Relaxed structures: Fm-3m LiI(111) on Fm-3m Li2Se(111)

2 cells of LiI(111) on 2 of Li2Se(111), with [1-10] along [10-1]; the film is strained by −0.3% and −0.3% in the plane and +0.2% along its normal. The learned potential PET-MAD placed the film on the substrate, for up to three pairs of terminations. DFT then relaxed up to 6 Å on each side of the interface, with the rest of the substrate held and the rest of the film rigid, and the same atoms of each slab alone.

The interface (12 I, 36 Li and 12 Se atoms), relaxed in r2SCAN+rVV10:
60
Lattice="4.2101 0 0 0 7.292 0 0 0 53.76" pbc="T T F"
Li 0.002 0.001 7.178
Li 2.107 3.648 7.178
Se 2.106 1.215 7.851
Se 0.001 4.861 7.851
Li 0.004 2.435 8.748
Li 2.109 6.081 8.748
Li 2.104 1.214 10.44
Li 4.209 4.86 10.44
Se 4.207 2.43 11.311
Se 2.102 6.076 11.311
Li 0 0 12.153
Li 2.105 3.646 12.153
Li 0 2.431 13.871
Li 2.105 6.077 13.871
Se 0 0 14.731
Se 2.105 3.646 14.731
Li 2.105 1.215 15.59
Li 0 4.861 15.59
Li 0 0 17.309
Li 2.105 3.646 17.309
Se 2.105 1.215 18.168
Se 0 4.861 18.168
Li 0 2.431 19.028
Li 2.105 6.077 19.028
Li 2.105 1.215 20.746
Li 0 4.861 20.746
Se 4.209 2.42 21.583
Se 2.104 6.086 21.613
Li 2.104 3.644 22.449
Li 4.208 7.29 22.474
Li 4.207 2.457 24.136
Li 2.102 6.041 24.205
Se 2.101 3.643 24.98
Se 4.205 7.282 25.107
Li 2.099 1.317 25.814
Li 4.206 4.708 25.917
Li 4.199 7.246 27.592
I 2.093 1.279 28.7
I 4.196 4.825 28.741
Li 2.089 6.024 30.328
Li 4.192 2.488 30.509
I 4.194 0.015 32.127
I 2.088 3.657 32.164
Li 2.087 1.224 33.874
Li 4.192 4.87 33.874
I 4.192 2.439 35.601
I 2.087 6.085 35.601
Li 4.192 0.009 37.328
Li 2.087 3.655 37.328
I 2.087 1.224 39.054
I 4.192 4.87 39.054
Li 4.192 2.439 40.781
Li 2.087 6.085 40.781
I 4.194 0.012 42.445
I 2.092 3.655 42.51
Li 2.083 1.134 44.109
Li 4.192 4.982 44.303
I 2.089 6.176 45.888
I 4.197 2.346 45.959
Li 2.097 3.723 46.689

The strained slab of Fm-3m LiI(111) alone (12 I and 12 Li atoms), relaxed in r2SCAN+rVV10:
24
Lattice="4.2101 0 0 0 7.292 0 0 0 32" pbc="T T F"
Li 4.202 7.238 6.646
I 2.093 1.339 7.346
I 4.192 4.784 7.433
Li 2.101 5.951 9.03
Li 4.168 2.523 9.194
I 4.181 0.009 10.808
I 2.075 3.639 10.884
Li 2.08 1.218 12.539
Li 4.185 4.864 12.539
I 4.185 2.433 14.265
I 2.08 6.079 14.265
Li 4.185 0.002 15.992
Li 2.08 3.648 15.992
I 2.08 1.218 17.719
I 4.185 4.864 17.719
Li 4.185 2.433 19.446
Li 2.08 6.079 19.446
I 4.187 0.006 21.11
I 2.084 3.648 21.174
Li 2.075 1.127 22.773
Li 4.185 4.975 22.967
I 4.19 2.34 24.624
I 2.082 6.17 24.552
Li 2.089 3.717 25.354

The interface (12 I, 36 Li and 12 Se atoms), relaxed in r2SCAN+rVV10:
60
Lattice="4.2101 0 0 0 7.292 0 0 0 56" pbc="T T F"
Li 0.002 0.001 7.005
Li 2.107 3.648 7.005
Se 2.106 1.215 7.678
Se 0.001 4.861 7.678
Li 0.004 2.435 8.575
Li 2.109 6.081 8.575
Li 2.104 1.214 10.267
Li 4.209 4.86 10.267
Se 4.207 2.43 11.138
Se 2.102 6.076 11.138
Li 0 0 11.98
Li 2.105 3.646 11.98
Li 0 2.431 13.699
Li 2.105 6.077 13.699
Se 0 0 14.558
Se 2.105 3.646 14.558
Li 2.105 1.215 15.417
Li 0 4.861 15.417
Li 0 0 17.136
Li 2.105 3.646 17.136
Se 2.105 1.215 17.995
Se 0 4.861 17.995
Li 0 2.431 18.855
Li 2.105 6.077 18.855
Li 2.105 1.215 20.574
Li 0 4.861 20.574
Se 4.209 2.433 21.441
Se 2.103 6.077 21.432
Li 4.206 0 22.302
Li 2.104 3.651 22.309
Li 4.206 2.42 24.002
Li 2.099 6.096 23.988
Se 4.2 -0.001 24.901
Se 2.102 3.656 24.916
Li 4.206 4.868 25.504
Li 2.097 1.218 25.611
I 1.896 1.213 28.547
Li 3.999 0.121 29.851
Li 1.897 3.033 30.497
I 1.89 5.604 31.694
I 4 1.984 32.075
Li 3.991 4.525 33.514
Li 1.891 0.753 33.689
I 1.889 3.213 35.354
I 3.994 6.859 35.354
Li 3.994 1.997 37.081
Li 1.889 5.643 37.081
I 1.889 0.782 38.808
I 3.994 4.428 38.808
Li 1.889 3.213 40.535
Li 3.994 6.859 40.535
I 3.994 1.997 42.261
I 1.889 5.643 42.261
Li 3.993 4.529 43.94
Li 1.885 0.683 44.066
I 1.894 3.213 45.507
I 3.988 6.872 45.865
Li 4.002 2.17 47.047
Li 1.909 4.909 47.771
I 4.011 3.882 49.121

The strained slab of Fm-3m LiI(111) alone (12 I and 12 Li atoms), relaxed in r2SCAN+rVV10:
24
Lattice="4.2101 0 0 0 7.292 0 0 0 34.56" pbc="T T F"
I 1.861 1.425 6.961
Li 3.967 0.387 8.293
Li 1.858 3.106 9.069
I 1.861 5.687 10.219
I 3.963 2.042 10.591
Li 3.971 4.597 12.015
Li 1.861 0.749 12.165
I 1.86 3.264 13.832
I 3.965 6.91 13.832
Li 3.965 2.049 15.559
Li 1.86 5.694 15.559
I 1.86 0.833 17.285
I 3.965 4.479 17.285
Li 1.86 3.264 19.012
Li 3.965 6.91 19.012
I 3.965 2.049 20.739
I 1.86 5.694 20.739
Li 3.963 4.58 22.417
Li 1.856 0.734 22.543
I 1.864 3.265 23.985
I 3.959 6.923 24.342
Li 3.973 2.221 25.525
Li 1.88 4.96 26.248
I 3.981 3.933 27.599
